Relaxed structures from a DFT study of AlCl3 adsorbed on bare rutile SnO2(110)

They can include metastable forms and reference structures, such as a clean host or a free molecule. Learned potentials proposed many of the starting structures, and made any amorphous part.

A slab (AlCl3O96Sn48), relaxed in r2SCAN+rVV10 with the first 72 atoms held:
148
Lattice="11.7086 0 0 4.0184 10.9974 0 0 0 34" pbc="T T F"
O 7.163 0.916 5
O 9.784 2.749 5
O 12.405 4.582 5
O 3.318 6.415 5
O 5.939 8.248 5
O 8.56 10.081 5
Sn 5.852 0 6.164
Sn 8.473 1.833 6.164
Sn 11.095 3.666 6.164
Sn 13.716 5.498 6.164
Sn 4.628 7.331 6.164
Sn 7.25 9.164 6.164
O 9.682 0.104 6.285
O 4.644 1.728 6.286
O 12.303 1.937 6.285
O 7.265 3.561 6.286
O 3.216 3.77 6.285
O 9.886 5.394 6.286
O 5.837 5.603 6.285
O 12.507 7.226 6.286
O 8.458 7.436 6.285
O 3.42 9.059 6.286
O 11.079 9.269 6.285
O 6.041 10.892 6.286
Sn 11.706 0 6.57
Sn 2.619 1.833 6.57
Sn 5.24 3.666 6.57
Sn 7.861 5.498 6.57
Sn 10.482 7.331 6.57
Sn 13.104 9.164 6.57
O 7.163 0.916 7.616
O 9.784 2.749 7.616
O 12.405 4.582 7.616
O 3.318 6.415 7.616
O 5.939 8.248 7.616
O 8.56 10.08 7.616
O 11.706 0 8.556
O 2.619 1.833 8.556
O 5.24 3.666 8.556
O 7.861 5.499 8.556
O 10.482 7.332 8.556
O 13.103 9.165 8.556
Sn 7.163 0.916 9.634
Sn 9.784 2.749 9.634
Sn 12.405 4.582 9.634
Sn 3.317 6.415 9.634
Sn 5.939 8.248 9.634
Sn 8.56 10.081 9.634
O 9.226 0.756 9.745
O 5.099 1.077 9.744
O 11.848 2.589 9.745
O 7.72 2.91 9.744
O 2.76 4.421 9.745
O 10.341 4.743 9.744
O 5.381 6.254 9.745
O 12.962 6.576 9.744
O 8.002 8.087 9.745
O 3.875 8.409 9.744
O 10.623 9.92 9.745
O 6.496 10.242 9.744
Sn 1.308 0.916 9.898
Sn 3.929 2.749 9.898
Sn 6.551 4.582 9.898
Sn 9.172 6.415 9.898
Sn 11.793 8.248 9.898
Sn 14.414 10.081 9.898
O 11.706 0 11.166
O 2.619 1.833 11.166
O 5.24 3.666 11.166
O 7.861 5.498 11.166
O 10.482 7.331 11.166
O 13.104 9.164 11.166
O 7.137 0.912 11.72
O 9.794 2.744 11.716
O 12.406 4.571 11.716
O 3.33 6.438 11.72
O 5.942 8.286 11.752
O 8.523 10.091 11.752
Sn 8.459 1.835 12.965
Sn 11.091 3.671 12.992
Sn 13.718 5.513 12.965
Sn 4.644 7.346 13.026
Sn 9.852 10.987 13.026
O 9.633 0.164 13.093
O 7.297 3.506 13.139
O 3.176 3.836 13.093
O 9.926 5.336 13.135
O 5.802 5.662 13.133
O 12.547 7.177 13.139
Sn 7.248 9.166 13.096
O 11.036 9.321 13.133
O 4.684 1.687 13.151
Sn 2.635 1.855 13.195
O 12.265 1.991 13.183
O 8.422 7.487 13.153
O 3.444 9.007 13.152
O 6.06 10.865 13.234
Sn 15.699 10.989 13.195
Sn 5.238 3.682 13.258
Sn 7.86 5.502 13.256
Sn 10.479 7.333 13.256
Sn 13.089 9.172 13.258
O 7.203 0.907 14.323
O 9.774 2.747 14.324
O 12.411 4.591 14.324
O 3.312 6.374 14.323
O 5.923 8.228 14.401
O 8.584 10.088 14.401
O 11.553 0.033 15.218
O 2.64 1.988 15.218
O 5.196 3.714 15.279
O 7.876 5.456 15.27
O 10.518 7.303 15.27
O 13.073 9.222 15.28
Sn 7.19 0.91 16.305
Sn 1.262 0.982 16.288
Sn 9.753 2.789 16.305
Sn 12.378 4.625 16.305
Sn 3.314 6.387 16.305
O 5.156 1.086 16.434
O 3.847 8.358 16.434
O 6.484 10.258 16.383
O 11.799 2.658 16.524
O 7.962 8.145 16.487
Sn 5.92 8.257 16.465
Sn 8.558 10.102 16.464
O 7.741 2.849 16.592
O 10.373 4.698 16.645
O 5.298 6.283 16.598
O 13.013 6.535 16.593
O 10.625 10.009 16.598
O 9.251 0.836 16.69
Sn 3.939 2.72 16.741
O 2.676 4.426 16.69
Sn 6.52 4.588 16.721
Sn 9.145 6.454 16.715
Sn 11.798 8.278 16.721
Sn 14.438 10.062 16.741
O 0.303 0.001 17.811
O 2.513 1.546 17.811
O 5.22 3.632 17.912
O 7.842 5.501 17.872
O 10.487 7.351 17.872
O 13.142 9.171 17.912
Al 1.933 0.024 18.792
Cl 5.722 8.569 18.908
Cl 8.333 10.396 18.908
Cl 1.576 0.536 20.787

A slab (AlCl3O96Sn48), relaxed in r2SCAN+rVV10 with the first 72 atoms held:
148
Lattice="11.7086 0 0 4.0184 10.9974 0 0 0 34" pbc="T T F"
O 7.163 0.916 5
O 9.784 2.749 5
O 12.405 4.582 5
O 3.318 6.415 5
O 5.939 8.248 5
O 8.56 10.081 5
Sn 5.852 0 6.164
Sn 8.473 1.833 6.164
Sn 11.095 3.666 6.164
Sn 13.716 5.498 6.164
Sn 4.628 7.331 6.164
Sn 7.25 9.164 6.164
O 9.682 0.104 6.285
O 4.644 1.728 6.286
O 12.303 1.937 6.285
O 7.265 3.561 6.286
O 3.216 3.77 6.285
O 9.886 5.394 6.286
O 5.837 5.603 6.285
O 12.507 7.226 6.286
O 8.458 7.436 6.285
O 3.42 9.059 6.286
O 11.079 9.269 6.285
O 6.041 10.892 6.286
Sn 11.706 0 6.57
Sn 2.619 1.833 6.57
Sn 5.24 3.666 6.57
Sn 7.861 5.498 6.57
Sn 10.482 7.331 6.57
Sn 13.104 9.164 6.57
O 7.163 0.916 7.616
O 9.784 2.749 7.616
O 12.405 4.582 7.616
O 3.318 6.415 7.616
O 5.939 8.248 7.616
O 8.56 10.08 7.616
O 11.706 0 8.556
O 2.619 1.833 8.556
O 5.24 3.666 8.556
O 7.861 5.499 8.556
O 10.482 7.332 8.556
O 13.103 9.165 8.556
Sn 7.163 0.916 9.634
Sn 9.784 2.749 9.634
Sn 12.405 4.582 9.634
Sn 3.317 6.415 9.634
Sn 5.939 8.248 9.634
Sn 8.56 10.081 9.634
O 9.226 0.756 9.745
O 5.099 1.077 9.744
O 11.848 2.589 9.745
O 7.72 2.91 9.744
O 2.76 4.421 9.745
O 10.341 4.743 9.744
O 5.381 6.254 9.745
O 12.962 6.576 9.744
O 8.002 8.087 9.745
O 3.875 8.409 9.744
O 10.623 9.92 9.745
O 6.496 10.242 9.744
Sn 1.308 0.916 9.898
Sn 3.929 2.749 9.898
Sn 6.551 4.582 9.898
Sn 9.172 6.415 9.898
Sn 11.793 8.248 9.898
Sn 14.414 10.081 9.898
O 11.706 0 11.166
O 2.619 1.833 11.166
O 5.24 3.666 11.166
O 7.861 5.498 11.166
O 10.482 7.331 11.166
O 13.104 9.164 11.166
O 7.187 0.919 11.723
O 9.789 2.741 11.739
O 12.394 4.561 11.724
O 3.316 6.422 11.717
O 5.936 8.252 11.72
O 8.554 10.084 11.717
Sn 5.857 0.002 12.973
Sn 8.486 1.841 13.034
Sn 11.082 3.656 13.034
Sn 13.712 5.495 12.974
Sn 4.629 7.329 12.988
Sn 7.251 9.162 12.988
O 4.686 1.673 13.119
O 7.303 3.508 13.146
O 3.18 3.828 13.131
O 9.921 5.339 13.146
O 5.796 5.66 13.135
O 12.544 7.167 13.119
O 8.418 7.494 13.135
O 11.036 9.322 13.13
O 9.655 0.154 13.175
Sn 2.627 1.835 13.229
O 12.265 1.979 13.175
Sn 5.243 3.665 13.248
Sn 10.482 7.328 13.248
O 3.463 9.007 13.151
Sn 13.099 9.157 13.229
O 6.075 10.833 13.151
Sn 7.861 5.498 13.251
Sn 4.019 10.992 13.251
O 7.145 0.904 14.319
O 12.422 4.594 14.319
O 3.313 6.425 14.331
O 5.937 8.249 14.331
O 8.552 10.087 14.331
O 9.783 2.75 14.399
O 2.667 1.818 15.236
O 13.1 9.114 15.236
O 5.233 3.672 15.263
O 7.84 5.527 15.266
O 10.478 7.34 15.263
O 4.049 10.95 15.313
Sn 7.159 0.903 16.301
Sn 12.418 4.581 16.301
Sn 3.315 6.425 16.317
Sn 5.952 8.228 16.312
Sn 8.551 10.086 16.317
O 9.181 0.758 16.483
O 11.86 2.632 16.485
Sn 9.786 2.745 16.457
O 7.73 2.83 16.538
O 10.411 4.706 16.538
Sn 1.348 0.948 16.629
O 5.134 1.016 16.602
O 2.732 4.479 16.59
O 5.334 6.309 16.606
O 13.007 6.521 16.602
O 7.966 8.15 16.607
O 3.928 8.38 16.631
O 10.579 9.966 16.589
Sn 14.37 10.053 16.629
O 6.504 10.181 16.631
Sn 3.95 2.76 16.718
Sn 6.56 4.567 16.712
Sn 9.182 6.4 16.712
Sn 11.775 8.232 16.718
O 2.627 1.814 17.846
O 13.117 9.15 17.846
O 11.615 0.13 17.912
O 5.246 3.674 17.887
O 7.878 5.473 17.872
O 10.472 7.328 17.887
Cl 9.868 2.624 18.97
Al 11.16 0.778 19.514
Cl 1.078 1.559 20.563
Cl 13.884 10.511 20.553
